Relaxed structures: Fm-3m HoAs(100) on Fm-3m BaO(100)

1 cell of HoAs(100) on 1 of BaO(100), with [01-1] along [011]; the film is strained by −4.3% and −4.3% in the plane and +1.1% along its normal. The learned potential PET-MAD placed the film on the substrate, for up to three pairs of terminations. DFT then relaxed up to 6 Å on each side of the interface, with the rest of the substrate held and the rest of the film rigid, and the same atoms of each slab alone.

The interface (4 As, 7 Ba, 4 Ho and 7 O atoms), relaxed in r2SCAN+rVV10:
22
Lattice="3.9007 0 0 0 3.9007 0 0 0 43.2" pbc="T T F"
Ba 3.9 3.9 7.396
O 1.946 1.942 7.534
O 3.893 0.004 10.067
Ba 1.953 1.954 10.126
Ba 0 0 12.906
O 1.95 1.95 12.906
O 0 0 15.664
Ba 1.95 1.95 15.664
Ba 0 0 18.422
O 1.95 1.95 18.422
Ba 1.956 1.949 21.139
O 0.001 3.889 21.139
Ba 0.017 0 23.955
O 1.969 1.948 24.354
Ho 1.97 1.948 26.687
As 0.02 3.898 26.975
As 1.975 1.946 29.809
Ho 0.024 3.897 29.82
Ho 1.976 1.946 32.743
As 0.024 3.896 32.712
Ho 0.025 3.899 35.568
As 1.976 1.948 35.746

The strained slab of Fm-3m HoAs(100) alone (4 As and 4 Ho atoms), relaxed in r2SCAN+rVV10:
8
Lattice="3.9007 0 0 0 3.9007 0 0 0 22.4" pbc="T T F"
As 0.025 3.897 6.759
Ho 1.975 1.947 6.938
Ho 0.025 3.896 9.733
As 1.976 1.945 9.778
Ho 1.977 1.943 12.683
As 0.026 3.893 12.652
Ho 0.026 3.896 15.508
As 1.977 1.945 15.686
